Relaxed surfaces of AlI3 (C2/m)

Miller indices refer to the conventional cell with roughly a = 7.6 Å, b = 13.2 Å, c = 7.6 Å, beta = 109.5°. A slab's termination, or an adsorbate's site, needn't be the most stable one. Unless it was free, the lattice is the bulk crystal's, which may come from another functional.

A (001) slab (4 Al and 12 I atoms), relaxed in r2SCAN:
16
Lattice="7.5412 0 0 -3.7706 6.6672 0 0 0 25.4551" pbc="T T F"
I 2.366 2.121 7.138
I -1.405 4.546 7.138
I 6.271 0 7.499
Al 1.357 0 7.928
Al 6.107 0 10.159
I 1.186 0 10.587
I 5.085 2.113 10.962
I 1.315 4.554 10.962
I 0.704 2.113 14.493
I 4.474 4.554 14.493
I 4.603 0 14.868
Al 7.223 0 15.297
Al 4.432 0 17.527
I 7.059 0 17.956
I 3.423 2.121 18.317
I -0.348 4.546 18.317
